Relaxed structures from a DFT study of Te on Si's site next to a vacancy of Si in Si (Fd-3m)

They can include metastable forms, forms that only their symmetry keeps from distorting, and reference structures, such as a clean host or a free molecule. Many lattices were held, and may come from another functional. Learned potentials proposed many of the starting structures, and made any amorphous part.

A supercell with the defect (214 Si and 1 Te atoms, charge -1, net moment 1 μB), relaxed in HSE06:
215
Lattice="16.3327 0 0 0 0 16.3327 0 -16.3327 0" pbc="T T T"
Si 0.684 -15.651 0.681
Si 11.571 -15.652 0.685
Si 6.129 -15.649 0.678
Si 3.406 -12.925 0.678
Si 8.851 -12.929 0.686
Si 14.295 -12.933 0.684
Si 0.685 -10.212 0.684
Si 6.125 -10.204 0.686
Si 11.57 -10.21 0.682
Si 3.402 -7.483 0.686
Si 8.844 -7.484 0.682
Si 14.292 -7.49 0.681
Si 0.679 -4.769 0.674
Si 6.121 -4.76 0.685
Si 11.564 -4.763 0.682
Si 3.403 -2.038 0.681
Si 8.843 -2.037 0.684
Si 14.285 -2.043 0.674
Si 4.766 -14.288 2.035
Si 15.656 -14.294 2.047
Si 2.042 -11.577 2.05
Si 7.485 -11.569 2.047
Si 12.931 -11.573 2.045
Si 15.653 -8.854 2.044
Si 10.207 -8.848 2.042
Si 2.042 -6.121 2.044
Si 7.481 -6.124 2.045
Si 12.928 -6.126 2.041
Si 4.76 -3.398 2.048
Si 10.2 -3.402 2.044
Si 15.649 -3.406 2.027
Si 2.042 -0.679 2.044
Si 7.478 -0.68 2.049
Si 12.932 -0.68 2.043
Si 10.209 -14.293 2.051
Si 4.761 -8.846 2.051
Si 8.839 -15.65 3.411
Si 14.301 -15.665 3.406
Si 3.409 -15.644 3.397
Si 0.695 -12.952 3.418
Si 6.123 -12.931 3.406
Si 11.576 -12.935 3.412
Si 3.405 -10.217 3.411
Si 8.847 -10.207 3.407
Si 14.296 -10.219 3.409
Si 0.682 -7.491 3.399
Si 6.119 -7.478 3.412
Si 11.567 -7.487 3.404
Si 3.389 -4.751 3.409
Si 8.836 -4.759 3.409
Si 14.291 -4.764 3.397
Si 0.67 -2.05 3.389
Si 6.103 -2.027 3.417
Si 11.564 -2.04 3.399
Si 2.029 -14.339 4.789
Si 7.469 -14.299 4.777
Si 12.948 -14.297 4.767
Si 4.755 -11.588 4.777
Si 10.207 -11.574 4.768
Si 15.661 -11.586 4.767
Si 12.931 -8.852 4.763
Si 2.042 -8.85 4.767
Si 7.48 -8.847 4.768
Si 4.757 -6.105 4.768
Si 10.203 -6.124 4.764
Si 15.653 -6.127 4.757
Si 2.062 -3.353 4.769
Si 7.469 -3.393 4.768
Si 12.927 -3.402 4.757
Si 4.719 -0.689 4.787
Si 10.205 -0.68 4.767
Si 15.698 -0.657 4.767
Si 11.574 -15.652 6.123
Si 6.087 -15.647 6.136
Si 3.406 -12.971 6.136
Si 14.342 -12.978 6.141
Si 8.84 -12.933 6.126
Si 0.688 -10.22 6.127
Si 6.121 -10.216 6.126
Si 11.578 -10.219 6.127
Si 3.402 -7.48 6.124
Si 8.835 -7.477 6.127
Si 14.294 -7.488 6.122
Si 0.696 -4.756 6.095
Si 11.566 -4.761 6.122
Si 6.077 -4.713 6.141
Si 8.835 -2.034 6.128
Si 14.298 -2.025 6.093
Si 0.869 -15.849 6.176
Si 3.214 -1.854 6.175
Si 15.769 -14.383 7.437
Si 15.605 -3.449 7.438
Si 4.674 -3.286 7.441
Si 4.697 -14.359 7.548
Si 10.207 -14.294 7.484
Si 2.047 -11.591 7.483
Si 7.473 -11.582 7.493
Si 12.955 -11.593 7.477
Si 10.204 -8.851 7.482
Si 15.656 -8.853 7.481
Si 4.761 -8.848 7.485
Si 2.037 -6.114 7.481
Si 7.462 -6.1 7.478
Si 12.925 -6.13 7.48
Si 10.202 -3.399 7.481
Si 7.465 -0.675 7.484
Si 12.94 -0.685 7.481
Te 0.947 -1.774 8.609
Si 3.253 -15.808 8.752
Si 8.837 -15.651 8.842
Si 14.312 -15.635 8.813
Si 0.707 -12.973 8.847
Si 6.098 -12.957 8.833
Si 11.573 -12.93 8.84
Si 3.403 -10.219 8.842
Si 8.842 -10.213 8.843
Si 14.3 -10.219 8.844
Si 0.685 -7.488 8.839
Si 6.125 -7.482 8.84
Si 11.565 -7.49 8.845
Si 8.836 -4.756 8.844
Si 3.42 -4.743 8.815
Si 6.085 -2.015 8.85
Si 11.567 -2.037 8.839
Si 14.281 -4.774 8.854
Si 2.119 -14.317 10.178
Si 7.479 -14.288 10.208
Si 12.941 -14.289 10.196
Si 4.766 -11.577 10.208
Si 10.211 -11.569 10.204
Si 15.67 -11.59 10.189
Si 2.045 -8.852 10.201
Si 12.933 -8.853 10.201
Si 7.486 -8.845 10.204
Si 4.766 -6.114 10.196
Si 10.203 -6.122 10.201
Si 15.653 -6.133 10.203
Si 7.467 -3.386 10.191
Si 12.921 -3.402 10.203
Si 10.204 -0.677 10.201
Si 4.742 -0.604 10.182
Si 2.104 -3.441 10.268
Si 15.613 -0.617 10.267
Si 6.131 -15.655 11.575
Si 11.575 -15.651 11.556
Si 0.719 -15.614 11.569
Si 3.399 -12.926 11.573
Si 8.848 -12.93 11.563
Si 14.3 -12.929 11.562
Si 0.685 -10.218 11.56
Si 6.124 -10.208 11.563
Si 11.571 -10.208 11.566
Si 3.404 -7.48 11.556
Si 8.847 -7.484 11.566
Si 14.29 -7.491 11.567
Si 0.664 -4.766 11.574
Si 6.126 -4.756 11.563
Si 11.564 -4.765 11.567
Si 14.289 -2.058 11.573
Si 3.441 -2.004 11.57
Si 8.838 -2.038 11.561
Si 4.772 -14.283 12.928
Si 10.214 -14.29 12.923
Si 15.658 -14.285 12.932
Si 2.051 -11.562 12.934
Si 7.488 -11.567 12.927
Si 12.935 -11.57 12.926
Si 15.656 -8.855 12.921
Si 4.765 -8.841 12.924
Si 10.208 -8.847 12.928
Si 2.047 -6.124 12.927
Si 7.484 -6.12 12.926
Si 12.928 -6.127 12.926
Si 4.77 -3.397 12.932
Si 10.201 -3.399 12.922
Si 15.653 -3.402 12.943
Si 2.045 -0.678 12.93
Si 7.494 -0.672 12.935
Si 12.932 -0.675 12.926
Si 8.858 -15.65 14.293
Si 3.409 -15.646 14.289
Si 14.296 -15.649 14.289
Si 0.686 -12.922 14.292
Si 6.128 -12.927 14.294
Si 11.573 -12.93 14.288
Si 3.404 -10.197 14.293
Si 8.847 -10.208 14.291
Si 14.294 -10.209 14.289
Si 0.681 -7.49 14.284
Si 6.125 -7.482 14.288
Si 11.568 -7.487 14.291
Si 3.405 -4.76 14.29
Si 8.845 -4.761 14.29
Si 14.286 -4.769 14.293
Si 0.686 -2.036 14.295
Si 6.132 -2.036 14.293
Si 11.565 -2.041 14.284
Si 15.653 -6.132 15.648
Si 12.923 -3.402 15.648
Si 2.044 -14.289 15.652
Si 7.493 -14.289 15.652
Si 12.931 -14.291 15.653
Si 4.766 -11.561 15.652
Si 10.21 -11.57 15.652
Si 15.654 -11.569 15.655
Si 2.044 -8.843 15.656
Si 7.484 -8.845 15.652
Si 12.931 -8.849 15.651
Si 4.764 -6.124 15.654
Si 10.206 -6.124 15.651
Si 2.044 -3.403 15.653
Si 7.485 -3.401 15.656
Si 4.766 -0.678 15.652
Si 10.212 -0.679 15.656
Si 15.652 -0.678 15.653
